Relaxed surfaces of Y3Si4 (Cmcm)

Miller indices refer to the conventional cell with roughly a = 4.0 Å, b = 10.5 Å, c = 13.7 Å. A slab's termination, or an adsorbate's site, needn't be the most stable one. Unless it was free, the lattice is the bulk crystal's, which may come from another functional.

A (010) slab with C added as an adsorbate (CSi32Y24), relaxed in RPBE with the first 36 atoms held:
57
Lattice="8.0173 0 0 0 13.843 0 0 0 25.9075" pbc="T T F"
Y 0 10.382 6.685
Y 4.009 10.382 6.772
Si 0 7.354 6.907
Si 0 13.41 6.907
Si 2.037 8.446 7.528
Si 5.98 8.446 7.528
Si 2.037 12.319 7.528
Si 5.98 12.319 7.528
Y 1.908 1.355 8.366
Y 6.109 1.355 8.366
Y 1.908 5.566 8.366
Y 6.109 5.566 8.366
Si 4.009 3.461 8.886
Si 0 3.461 9.023
Si 1.992 10.382 9.055
Si 6.026 10.382 9.055
Y 0 8.314 9.831
Y 4.009 8.292 9.831
Y 0 12.451 9.831
Y 4.009 12.473 9.831
Si 4.009 1.492 10.449
Si 4.009 5.43 10.449
Si 0 1.466 10.574
Si 0 5.455 10.574
Y 2.024 3.461 11.338
Y 5.994 3.461 11.338
Si 1.985 0 11.704
Si 6.032 0 11.704
Si 1.985 6.921 11.704
Si 6.032 6.921 11.704
Y 2.024 10.382 12.07
Y 5.994 10.382 12.07
Si 0 8.388 12.834
Si 0 12.377 12.834
Si 4.009 8.413 12.959
Si 4.009 12.351 12.959
Y 4.009 5.546 13.535
Y 0 1.423 13.584
Y 4.009 1.387 13.59
Y 0 5.547 13.605
Si 1.992 3.477 14.36
Si 6.025 3.477 14.36
Si 0 10.362 14.389
Si 4.009 10.399 14.516
Y 1.902 12.485 15.044
Y 6.115 12.485 15.044
Y 2.011 8.225 15.074
Y 6.006 8.225 15.074
Si 2.047 1.523 15.881
Si 5.97 1.523 15.881
Si 2.152 5.432 15.935
Si 5.865 5.432 15.935
C 4.009 5.999 15.992
Si 0 0.457 16.5
Si 0 6.494 16.58
Y 0 3.484 16.707
Y 4.009 3.513 16.658
